Relaxed structures from a DFT study of these cases:
- the reaction O-H* + HfI4 → O-HfI3* + HI at a full inhibitor layer of bis(dimethylamino)dimethylsilane (bound by SiMe2(NMe2)2 + H* → SiC4H12N* + C2H7N; 2.1 per nm²), less one molecule per cell, on amorphous SiO2 with 4.1 OH per nm²
- HfI4 adsorbed on a full inhibitor layer of bis(dimethylamino)dimethylsilane (bound by SiMe2(NMe2)2 + H* → SiC4H12N* + C2H7N; 2.1 per nm²), less one molecule per cell, on amorphous SiO2 with 4.1 OH per nm²
- the reaction O-[C4H12NSi]* + HfI4 → O-HfI3* + [C4H12NSi]I at a full inhibitor layer of bis(dimethylamino)dimethylsilane (bound by SiMe2(NMe2)2 + H* → SiC4H12N* + C2H7N; 2.1 per nm²), less one molecule per cell, on amorphous SiO2 with 4.1 OH per nm²
- the reaction O-H* + HfI4 → O-HfI3* + HI at a full inhibitor layer of bis(dimethylamino)dimethylsilane (bound by SiMe2(NMe2)2 + H* → SiC4H12N* + C2H7N; 2.1 per nm²) on amorphous SiO2 with 4.1 OH per nm²
- HfI4 adsorbed on a full inhibitor layer of bis(dimethylamino)dimethylsilane (bound by SiMe2(NMe2)2 + H* → SiC4H12N* + C2H7N; 2.1 per nm²) on amorphous SiO2 with 4.1 OH per nm²
- the reaction O-[C4H12NSi]* + HfI4 → O-HfI3* + [C4H12NSi]I at a full inhibitor layer of bis(dimethylamino)dimethylsilane (bound by SiMe2(NMe2)2 + H* → SiC4H12N* + C2H7N; 2.1 per nm²) on amorphous SiO2 with 4.1 OH per nm²

They can include metastable forms and reference structures, such as a clean host or a free molecule. Learned potentials proposed many of the starting structures, and made any amorphous part.

A slab (C8H34HfI4N2O60Si31), relaxed in r2SCAN+rVV10 with the first 34 atoms held:
140
Lattice="12.0481 0 0 -0.1842 12.0409 0 0 0 27.5" pbc="T T F"
H 6.495 8.504 6
H 1.397 2.37 6.221
H 5.891 4.253 6.189
H 11.44 11.547 6.235
O 0.269 11.591 6.618
O 0.771 2.226 6.933
O 8.161 3.645 7.092
H 10.633 4.226 7.212
Si 6.606 3.958 7.436
Si 6.571 8.685 7.449
Si 0.771 0.764 7.654
O 7.192 10.182 7.743
H 2.94 4.14 7.884
Si 9.444 3.98 8.027
O 5.941 2.668 8.148
O 7.549 7.546 8.092
O 5.076 8.57 8.086
O 2.237 0.405 8.21
O 6.488 5.182 8.481
O 9.145 0.083 8.704
O 11.695 0.874 8.784
O 9.067 5.368 8.81
O 3.884 10.753 8.875
O 9.703 2.679 8.951
Si 7.654 6.183 8.968
Si 7.948 10.878 9
Si 3.326 0.06 9.347
Si 10.2 1.178 9.301
Si 4.285 9.267 9.312
O 8.806 9.659 9.647
O 2.968 8.441 9.835
O 6.863 11.426 10.101
O 5.329 9.28 10.562
O 2.308 11.819 10.685
Si 3.004 4.308 9.334
O 2.988 5.902 9.485
O 4.468 1.168 9.659
Si 5.358 2.52 9.666
O 4.377 3.754 9.984
O 1.794 3.624 10.167
O 7.316 6.469 10.517
Si 2.837 7.033 10.597
O 6.519 2.629 10.809
O 10.324 1.084 10.903
Si 9.19 9.484 11.217
O 1.403 6.821 11.332
O 10.664 10.052 11.457
O 11.733 3.255 11.558
O 4.129 7.038 11.594
O 9.041 3.165 11.735
Si 1.297 3.333 11.684
Si 7.084 11.49 11.701
O 9.007 7.977 11.76
Si 10.448 2.35 11.922
Si 4.973 8.405 11.925
Si 7.605 2.452 12.003
Si 7.679 7.059 11.968
Si 2.009 0.327 12.125
O 7.905 0.866 12.099
O 8.165 10.366 12.106
O 2.011 1.962 12.215
O 0.292 11.931 12.296
O 6.406 7.93 12.529
O 1.657 4.6 12.672
Si 11.435 10.68 12.729
O 5.815 11.251 12.664
Si 1.126 6.142 12.789
O 3.972 9.245 12.877
O 8.004 5.874 13.003
O 0.383 9.47 13.143
O 2.726 11.627 13.251
O 10.71 1.814 13.408
O 11.655 6.15 13.381
O 7.152 2.853 13.512
H 4.848 5.386 13.519
O 1.865 7.202 13.8
O 10.378 11.254 13.839
Si 3.355 10.301 13.953
H 7.896 10.204 14.213
H 4.97 3.787 14.255
Si 1.103 8.582 14.284
Si 5.944 11.279 14.317
C 4.702 4.824 14.448
Si 10.304 0.703 14.506
Si 8.549 5.597 14.507
O 9.342 4.177 14.587
O 6.22 0.782 14.731
H 3.635 4.864 14.68
Si 7.383 1.9 14.835
O 7.151 10.331 14.811
O 8.776 1.07 14.917
Si 11.214 6.654 14.893
O 9.603 6.779 14.91
O 2.257 9.535 14.885
O 4.555 10.734 14.923
H 5.702 7.955 15.091
H 10.094 4.127 15.189
O 11.916 8.096 15.217
O 7.304 5.603 15.517
O 11.267 0.779 15.794
Si 5.694 5.645 15.768
H 4.139 7.591 15.816
C 5.213 7.43 15.916
O 11.742 5.622 16.025
O 7.037 2.722 16.186
I 3.207 1.956 16.43
H 10.923 1.159 16.614
H 2.29 6.992 16.756
H 5.546 7.927 16.829
H 3.371 5.072 17.203
H 1.283 8.305 17.344
N 5.469 4.817 17.394
Hf 5.628 2.458 17.505
C 1.589 7.279 17.541
Si 0.147 6.106 17.582
H 8.864 6.895 17.646
H 9.611 5.305 17.829
H 1.267 3.905 17.859
C 4.158 5.286 17.925
I 6.239 11.817 18.019
H 7.477 4.824 18.095
H 4.193 6.359 18.116
H 6.708 6.42 18.094
C 6.546 5.356 18.283
C 9.563 6.31 18.257
N 10.869 6.924 18.276
H 10.183 8.914 18.263
C 0.565 4.515 18.431
H 8.375 0.967 18.506
H 2.128 7.265 18.49
H 11.711 3.92 18.577
I 9.688 1.971 18.823
C 10.846 8.257 18.839
H 11.838 8.701 18.845
H 3.924 4.77 18.857
H 6.26 5.223 19.323
H 9.143 6.219 19.268
H 0.994 4.702 19.419
H 10.479 8.235 19.872
I 5.432 2.718 20.262

A slab (C8H33HfI3N2O60Si31), relaxed in r2SCAN+rVV10 with the first 34 atoms held:
138
Lattice="12.0481 0 0 -0.1842 12.0409 0 0 0 27.5" pbc="T T F"
H 6.495 8.504 6
H 1.397 2.37 6.221
H 5.891 4.253 6.189
H 11.44 11.547 6.235
O 0.269 11.591 6.618
O 0.771 2.226 6.933
O 8.161 3.645 7.092
H 10.633 4.226 7.212
Si 6.606 3.958 7.436
Si 6.571 8.685 7.449
Si 0.771 0.764 7.654
O 7.192 10.182 7.743
H 2.94 4.14 7.884
Si 9.444 3.98 8.027
O 5.941 2.668 8.148
O 7.549 7.546 8.092
O 5.076 8.57 8.086
O 2.237 0.405 8.21
O 6.488 5.182 8.481
O 9.145 0.083 8.704
O 11.695 0.874 8.784
O 9.067 5.368 8.81
O 3.884 10.753 8.875
O 9.703 2.679 8.951
Si 7.654 6.183 8.968
Si 7.948 10.878 9
Si 3.326 0.06 9.347
Si 10.2 1.178 9.301
Si 4.285 9.267 9.312
O 8.806 9.659 9.647
O 2.968 8.441 9.835
O 6.863 11.426 10.101
O 5.329 9.28 10.562
O 2.308 11.819 10.685
Si 3.012 4.3 9.332
O 3 5.895 9.479
O 4.469 1.167 9.661
Si 5.362 2.519 9.664
O 4.382 3.752 9.987
O 1.807 3.598 10.159
O 7.291 6.48 10.504
Si 2.848 7.028 10.587
O 6.536 2.639 10.787
O 10.347 1.094 10.902
Si 9.18 9.481 11.221
O 1.412 6.805 11.314
O 11.738 3.279 11.55
O 10.661 10.019 11.488
O 4.13 7.039 11.595
Si 1.304 3.315 11.675
O 8.999 7.97 11.744
Si 7.087 11.503 11.707
O 9.053 3.168 11.761
Si 10.465 2.359 11.922
Si 4.982 8.4 11.926
O 7.937 0.877 12.049
Si 7.609 2.455 11.989
Si 7.671 7.06 11.952
Si 2.003 0.292 12.133
O 8.151 10.362 12.108
O 1.974 1.927 12.22
O 0.309 11.837 12.329
O 6.41 7.928 12.533
O 1.702 4.577 12.654
O 5.837 11.339 12.719
Si 1.168 6.117 12.768
Si 11.419 10.62 12.78
O 4.009 9.25 12.897
O 8.013 5.855 12.951
O 0.282 9.379 13.283
O 2.73 11.603 13.259
O 10.783 1.808 13.397
O 11.699 6.12 13.359
O 7.087 2.837 13.479
O 1.919 7.17 13.775
O 10.362 11.244 13.862
Si 3.367 10.287 13.972
H 4.577 4.917 14.14
Si 1.13 8.5 14.343
H 7.939 10.341 14.405
Si 5.933 11.346 14.377
Si 10.288 0.715 14.473
O 9.323 4.178 14.529
Si 8.559 5.611 14.453
O 8.734 1.042 14.756
Si 7.383 1.935 14.822
O 9.634 6.784 14.844
O 6.196 0.832 14.88
Si 11.233 6.544 14.878
O 2.276 9.495 14.894
O 7.114 10.38 14.899
O 4.543 10.766 14.951
H 4.917 3.466 15.082
H 10.077 4.13 15.131
H 5.147 7.681 15.118
C 4.646 4.516 15.158
O 0 7.888 15.347
O 7.313 5.687 15.449
H 3.642 4.574 15.588
O 11.153 0.888 15.826
O 11.558 5.351 15.918
Si 5.828 5.593 16.086
O 7.266 2.845 16.153
C 5.148 7.318 16.151
H 4.12 7.372 16.512
H 10.664 0.768 16.651
H 5.755 8.024 16.719
H 0.849 2.93 16.939
H 2.308 5.939 16.874
Si 0.027 5.172 17.494
H 1.359 7.253 17.562
H 10.731 7.639 17.602
C 1.581 6.188 17.65
C 0.298 3.366 17.776
N 6.159 4.985 17.786
I 4.199 1.646 17.884
H 11.397 2.831 17.854
H 8.261 5.404 17.907
Hf 6.672 2.679 17.996
H 7.226 6.836 17.992
H 4.078 4.849 18.18
I 8.37 0.459 18.264
C 7.318 5.79 18.297
N 10.843 5.755 18.549
C 4.959 5.321 18.611
H 2.05 6.026 18.624
H 4.809 6.403 18.644
C 10.599 7.19 18.588
H 0.868 3.178 18.688
H 9.574 7.397 18.911
H 11.273 7.71 19.285
H 7.335 5.738 19.383
H 5.094 4.952 19.628
H 10.75 4.063 19.804
C 10.657 5.147 19.859
H 9.656 5.371 20.238
H 11.377 5.521 20.603
I 7.17 3.208 20.697

A slab (C8H34N2O60Si31), relaxed in r2SCAN+rVV10 with the first 34 atoms held:
135
Lattice="12.0481 0 0 -0.1842 12.0409 0 0 0 27.5" pbc="T T F"
H 6.495 8.504 6
H 1.397 2.37 6.221
H 5.891 4.253 6.189
H 11.44 11.547 6.235
O 0.269 11.591 6.618
O 0.771 2.226 6.933
O 8.161 3.645 7.092
H 10.633 4.226 7.212
Si 6.606 3.958 7.436
Si 6.571 8.685 7.449
Si 0.771 0.764 7.654
O 7.192 10.182 7.743
H 2.94 4.14 7.884
Si 9.444 3.98 8.027
O 5.941 2.668 8.148
O 7.549 7.546 8.092
O 5.076 8.57 8.086
O 2.237 0.405 8.21
O 6.488 5.182 8.481
O 9.145 0.083 8.704
O 11.695 0.874 8.784
O 9.067 5.368 8.81
O 3.884 10.753 8.875
O 9.703 2.679 8.951
Si 7.654 6.183 8.968
Si 7.948 10.878 9
Si 3.326 0.06 9.347
Si 10.2 1.178 9.301
Si 4.285 9.267 9.312
O 8.806 9.659 9.647
O 2.968 8.441 9.835
O 6.863 11.426 10.101
O 5.329 9.28 10.562
O 2.308 11.819 10.685
Si 3.018 4.295 9.33
O 3.01 5.89 9.471
O 4.473 1.164 9.662
Si 5.365 2.515 9.663
O 4.388 3.748 9.991
O 1.811 3.582 10.144
O 7.318 6.455 10.525
Si 2.847 7.024 10.578
O 6.558 2.634 10.772
O 10.342 1.076 10.899
Si 9.186 9.486 11.224
O 1.401 6.8 11.281
O 11.742 3.254 11.54
O 10.658 10.032 11.522
O 4.13 7.036 11.585
Si 1.312 3.306 11.663
O 9.008 7.972 11.736
Si 7.086 11.493 11.707
O 9.068 3.159 11.838
Si 10.489 2.318 11.923
Si 4.967 8.404 11.92
O 7.964 0.86 12.022
Si 7.601 2.424 11.992
Si 7.667 7.09 11.965
Si 2.004 0.28 12.141
O 8.143 10.351 12.109
O 1.97 1.917 12.217
O 0.315 11.814 12.357
O 6.403 7.964 12.518
O 1.703 4.579 12.623
Si 1.164 6.121 12.741
O 5.838 11.365 12.725
Si 11.412 10.611 12.832
O 3.992 9.257 12.877
O 7.968 5.972 13.071
O 11.703 6.119 13.345
O 2.738 11.604 13.268
O 10.769 1.803 13.409
O 0.239 9.355 13.352
O 7.063 2.787 13.472
H 9.305 3.863 13.571
O 1.933 7.172 13.731
H 5.018 5.625 13.791
O 10.368 11.248 13.915
Si 3.365 10.276 13.973
Si 1.136 8.466 14.37
H 7.981 10.416 14.416
Si 5.936 11.343 14.385
Si 10.297 0.719 14.527
O 9.31 4.215 14.472
Si 8.573 5.662 14.543
H 4.809 4.12 14.68
O 8.725 1.028 14.758
Si 7.362 1.911 14.845
C 4.738 5.206 14.761
O 6.183 0.81 14.938
H 0.987 2.632 14.883
H 3.696 5.48 14.934
Si 11.308 6.448 14.918
O 2.282 9.479 14.893
O 7.14 10.393 14.882
O 4.553 10.736 14.946
O 9.718 6.742 14.967
H 2.364 3.707 15.148
H 5.994 8.222 15.275
O 0.084 7.786 15.402
C 1.599 3.113 15.65
O 7.432 5.602 15.667
O 11.156 0.856 15.864
O 11.713 5.221 15.854
H 7.484 3.756 16.101
Si 5.829 5.908 16.085
H 2.105 2.32 16.204
O 7.262 2.816 16.162
C 5.671 7.744 16.202
H 11.169 1.731 16.355
H 4.632 8.031 16.384
Si 0.518 4.144 16.744
H 4.168 3.701 16.937
H 6.279 8.175 17
H 9.708 4.263 17.1
N 11.39 3.057 17.466
N 5.55 5.142 17.586
H 2.24 5.709 17.585
C 4.815 3.909 17.788
H 5.484 3.051 17.92
C 10.094 3.603 17.874
H 9.376 2.791 18.012
C 1.444 5.108 18.034
H 0.859 1.791 18.214
C 11.939 2.192 18.517
H 6.949 6.394 18.537
H 0.767 5.79 18.554
H 11.27 1.344 18.684
H 4.183 3.993 18.681
C 6.394 5.471 18.718
H 10.163 4.166 18.815
H 1.908 4.459 18.778
H 7.125 4.675 18.921
H 0.014 2.728 19.467
H 5.795 5.612 19.627

A slab (C8H34HfI4N2O60Si31), relaxed in r2SCAN+rVV10 with the first 34 atoms held:
140
Lattice="12.0481 0 0 -0.1842 12.0409 0 0 0 27.5" pbc="T T F"
H 6.495 8.504 6
H 1.397 2.37 6.221
H 5.891 4.253 6.189
H 11.44 11.547 6.235
O 0.269 11.591 6.618
O 0.771 2.226 6.933
O 8.161 3.645 7.092
H 10.633 4.226 7.212
Si 6.606 3.958 7.436
Si 6.571 8.685 7.449
Si 0.771 0.764 7.654
O 7.192 10.182 7.743
H 2.94 4.14 7.884
Si 9.444 3.98 8.027
O 5.941 2.668 8.148
O 7.549 7.546 8.092
O 5.076 8.57 8.086
O 2.237 0.405 8.21
O 6.488 5.182 8.481
O 9.145 0.083 8.704
O 11.695 0.874 8.784
O 9.067 5.368 8.81
O 3.884 10.753 8.875
O 9.703 2.679 8.951
Si 7.654 6.183 8.968
Si 7.948 10.878 9
Si 3.326 0.06 9.347
Si 10.2 1.178 9.301
Si 4.285 9.267 9.312
O 8.806 9.659 9.647
O 2.968 8.441 9.835
O 6.863 11.426 10.101
O 5.329 9.28 10.562
O 2.308 11.819 10.685
Si 3.011 4.303 9.341
O 2.965 5.893 9.531
O 4.474 1.168 9.666
Si 5.373 2.518 9.673
O 4.39 3.753 9.988
O 1.805 3.584 10.157
O 7.294 6.469 10.513
Si 2.822 7.045 10.627
O 6.562 2.635 10.8
O 10.371 1.079 10.897
Si 9.205 9.46 11.206
O 1.401 6.833 11.397
O 10.71 9.966 11.402
O 11.764 3.262 11.613
O 4.115 7.065 11.622
Si 1.335 3.33 11.689
O 9.003 7.952 11.734
Si 7.121 11.491 11.705
O 9.108 3.155 11.847
Si 4.966 8.428 11.931
O 8.007 0.857 12.007
Si 10.516 2.296 11.95
Si 7.64 2.422 12.002
Si 7.644 7.089 11.957
Si 2.019 0.311 12.131
O 8.181 10.346 12.093
O 2.005 1.942 12.223
O 0.321 11.852 12.311
O 6.406 7.992 12.518
O 1.754 4.597 12.646
Si 11.467 10.578 12.691
O 5.891 11.377 12.745
Si 1.215 6.127 12.865
O 4.005 9.311 12.879
O 7.89 5.928 13.034
O 0.405 9.377 13.146
O 2.766 11.672 13.266
O 10.783 1.735 13.427
O 7.161 2.757 13.51
H 9.455 3.966 13.609
O 11.801 6.036 13.591
O 10.338 11.133 13.724
O 1.976 7.209 13.831
Si 3.398 10.348 13.97
H 4.949 5.146 14.177
Si 1.186 8.57 14.315
H 7.973 10.271 14.37
Si 5.993 11.34 14.405
Si 10.346 0.552 14.462
O 9.418 4.353 14.494
Si 8.561 5.742 14.5
O 9.631 6.953 14.732
O 8.817 0.947 14.815
H 1.014 2.181 14.777
Si 7.476 1.873 14.874
O 2.294 9.586 14.887
O 7.166 10.348 14.887
O 6.277 0.797 14.985
Si 11.206 6.694 14.986
H 5.625 7.99 14.989
O 4.581 10.791 14.953
H 2.074 3.568 15.052
H 0.315 3.768 15.129
C 4.78 4.924 15.235
O -0.002 8.071 15.295
C 1.141 3.096 15.36
H 4.905 3.848 15.369
H 3.746 5.188 15.471
O 11.317 0.401 15.717
O 7.487 5.641 15.679
H 7.659 3.745 16.078
C 5.599 7.748 16.053
O 7.435 2.808 16.175
Si 5.933 5.946 16.277
O 11.421 5.885 16.38
H 4.609 8.011 16.433
H 11.445 1.022 16.479
H 10.574 3.34 16.487
H 6.335 8.397 16.53
H 3.474 1.693 16.956
H 2.258 0.426 17.144
Si 1.239 2.648 17.144
H 9.685 2.145 17.44
C 2.569 1.412 17.501
C 10.52 2.851 17.459
H 5.307 3.498 17.636
N 11.762 2.125 17.751
N 5.857 5.509 17.924
I 9.679 8.624 17.903
Hf 11.699 6.814 18.084
H 10.306 3.605 18.221
I 2.03 4.778 18.302
C 5.721 4.147 18.406
I 1.702 8.558 18.533
H 2.825 1.335 18.557
H 6.411 7.422 18.601
H 6.685 3.721 18.715
H 10.842 0.735 19.024
C 11.691 1.424 19.035
C 6.355 6.397 18.962
H 0.546 0.842 19.206
H 5.052 4.122 19.275
H 7.356 6.107 19.308
H 5.682 6.378 19.827
H 11.557 2.127 19.864
I 10.774 5.636 20.359

A slab (C4H22HfI3NO60Si30), relaxed in r2SCAN+rVV10 with the first 34 atoms held:
121
Lattice="12.0481 0 0 -0.1842 12.0409 0 0 0 27.5" pbc="T T F"
H 6.495 8.504 6
H 1.397 2.37 6.221
H 5.891 4.253 6.189
H 11.44 11.547 6.235
O 0.269 11.591 6.618
O 0.771 2.226 6.933
O 8.161 3.645 7.092
H 10.633 4.226 7.212
Si 6.606 3.958 7.436
Si 6.571 8.685 7.449
Si 0.771 0.764 7.654
O 7.192 10.182 7.743
H 2.94 4.14 7.884
Si 9.444 3.98 8.027
O 5.941 2.668 8.148
O 7.549 7.546 8.092
O 5.076 8.57 8.086
O 2.237 0.405 8.21
O 6.488 5.182 8.481
O 9.145 0.083 8.704
O 11.695 0.874 8.784
O 9.067 5.368 8.81
O 3.884 10.753 8.875
O 9.703 2.679 8.951
Si 7.654 6.183 8.968
Si 7.948 10.878 9
Si 3.326 0.06 9.347
Si 10.2 1.178 9.301
Si 4.285 9.267 9.312
O 8.806 9.659 9.647
O 2.968 8.441 9.835
O 6.863 11.426 10.101
O 5.329 9.28 10.562
O 2.308 11.819 10.685
Si 3.021 4.301 9.335
O 3.008 5.895 9.486
O 4.474 1.165 9.663
Si 5.37 2.515 9.669
O 4.393 3.75 9.99
O 1.815 3.601 10.163
O 7.309 6.464 10.518
Si 2.846 7.03 10.593
O 6.553 2.628 10.795
O 10.341 1.071 10.897
Si 9.191 9.476 11.216
O 1.41 6.805 11.319
O 11.745 3.247 11.547
O 10.677 10.01 11.463
O 4.129 7.047 11.598
Si 1.314 3.315 11.68
O 9.007 7.966 11.742
Si 7.095 11.49 11.707
O 9.077 3.157 11.837
Si 10.492 2.31 11.924
Si 4.968 8.415 11.927
O 7.975 0.856 12.031
Si 7.613 2.42 12.008
Si 7.659 7.087 11.962
Si 2.007 0.297 12.135
O 8.158 10.35 12.105
O 1.987 1.932 12.223
O 0.306 11.851 12.315
O 6.406 7.973 12.519
O 1.678 4.58 12.66
O 5.851 11.359 12.727
Si 1.156 6.125 12.778
Si 11.442 10.607 12.754
O 3.991 9.271 12.881
O 7.945 5.942 13.043
O 0.336 9.383 13.229
O 2.73 11.618 13.266
O 10.767 1.783 13.408
O 11.681 6.131 13.364
O 7.119 2.773 13.507
H 9.367 3.878 13.614
H 4.922 5.562 13.655
O 1.91 7.171 13.784
O 10.37 11.197 13.835
Si 3.367 10.298 13.975
Si 1.137 8.515 14.34
H 7.949 10.308 14.349
Si 5.952 11.332 14.389
Si 10.319 0.65 14.481
H 4.935 4 14.472
O 9.363 4.266 14.498
Si 8.534 5.666 14.53
C 4.726 5.063 14.608
O 8.776 0.991 14.802
H 3.66 5.179 14.82
Si 7.416 1.888 14.878
Si 11.23 6.576 14.884
O 9.635 6.813 14.921
O 2.281 9.506 14.896
O 7.143 10.359 14.872
O 4.554 10.758 14.946
O 6.232 0.793 14.951
H 5.989 8.146 15.174
O -0.025 7.942 15.318
O 7.375 5.576 15.628
O 11.261 0.659 15.782
O 11.695 5.455 15.972
Si 5.735 5.829 15.962
C 5.527 7.665 16.038
H 4.467 7.928 16.046
H 7.497 3.741 16.141
O 7.346 2.787 16.197
H 11.297 1.429 16.359
H 4.172 3.533 16.686
H 5.985 8.112 16.923
N 5.394 5.066 17.447
C 4.669 3.822 17.612
Hf 0.118 5.257 17.797
H 5.336 3.002 17.903
I 2.257 6.797 18.229
I 0.679 2.675 18.324
H 3.9 3.932 18.387
H 6.576 6.433 18.523
C 6.045 5.491 18.67
H 6.775 4.746 19.017
I 10.053 6.114 19.189
H 5.311 5.637 19.473
